Relaxed crystal structures

Lu2Ru3Zn (P63/mmc), relaxed in r2SCAN:
{"group": "P6_3/mmc", "cell": {"a": 5.281, "c": 8.524}, "sites": [["Lu", "4f", "1/3", "2/3", 0.0677], ["Zn", "2a", 0, 0, 0], ["Ru", "6h", 0.8303, 0.6606, 0.25]]}

Lu2Ru3Zn (P63/mmc), no spin, relaxed in r2SCAN:
{"group": "P6_3/mmc", "cell": {"a": 5.265, "c": 8.517}, "sites": [["Lu", "4f", "1/3", "2/3", 0.0694], ["Zn", "2a", 0, 0, 0], ["Ru", "6h", 0.8284, 0.6568, 0.25]]}

Lu2Cu3In (P63/mmc), relaxed in r2SCAN:
{"group": "P6_3/mmc", "cell": {"a": 5.41, "c": 8.417}, "sites": [["Lu", "4f", "1/3", "2/3", 0.0569], ["In", "2a", 0, 0, 0], ["Cu", "6h", 0.8227, 0.6454, 0.25]]}

Lu2Co3Ir (P63/mmc), relaxed in r2SCAN:
{"group": "P6_3/mmc", "cell": {"a": 4.934, "c": 8.748}, "sites": [["Lu", "4f", "1/3", "2/3", 0.0696], ["Ir", "2a", 0, 0, 0], ["Co", "6h", 0.8294, 0.6588, 0.25]]}

Lu2Co3Ir (P63/mmc), no spin, relaxed in r2SCAN:
{"group": "P6_3/mmc", "cell": {"a": 4.949, "c": 8.337}, "sites": [["Lu", "4f", "1/3", "2/3", 0.0682], ["Ir", "2a", 0, 0, 0], ["Co", "6h", 0.8286, 0.6572, 0.25]]}

Lu2Os3Zn (P63/mmc), relaxed in r2SCAN:
{"group": "P6_3/mmc", "cell": {"a": 5.27, "c": 8.59}, "sites": [["Lu", "4f", "1/3", "2/3", 0.0693], ["Zn", "2a", 0, 0, 0], ["Os", "6h", 0.8284, 0.6568, 0.25]]}

Lu2Cu2AgAl (Cmcm), no spin, relaxed in r2SCAN:
{"group": "Cmcm", "cell": {"a": 5.366, "b": 9.039, "c": 8.711}, "sites": [["Lu", "8f", 0, 0.3343, 0.0634], ["Ag", "4a", 0, 0, 0], ["Al", "4c", 0, 0.8364, 0.25], ["Cu", "8g", 0.2588, 0.0914, 0.25]]}

LuCu2Al (R-3m), relaxed in r2SCAN:
{"group": "R-3m", "cell": {"a": 5.213, "c": 24.224}, "sites": [["Lu", "3a", 0, 0, 0], ["Lu", "6c", 0, 0, 0.139], ["Al", "3b", 0, 0, 0.5], ["Al", "6c", 0, 0, 0.3341], ["Cu", "18h", 0.5028, 0.4972, 0.0825]]}

Lu2Ru3Cd (P63/mmc), relaxed in r2SCAN:
{"group": "P6_3/mmc", "cell": {"a": 5.353, "c": 8.831}, "sites": [["Lu", "4f", "1/3", "2/3", 0.0729], ["Cd", "2a", 0, 0, 0], ["Ru", "6h", 0.8246, 0.6492, 0.25]]}

Lu2MgCu2Zn (Cmcm), relaxed in r2SCAN:
{"group": "Cmcm", "cell": {"a": 5.447, "b": 9.372, "c": 8.538}, "sites": [["Lu", "8f", 0, 0.3345, 0.0624], ["Mg", "4a", 0, 0, 0], ["Zn", "4c", 0, 0.8231, 0.25], ["Cu", "8g", 0.2632, 0.0866, 0.25]]}
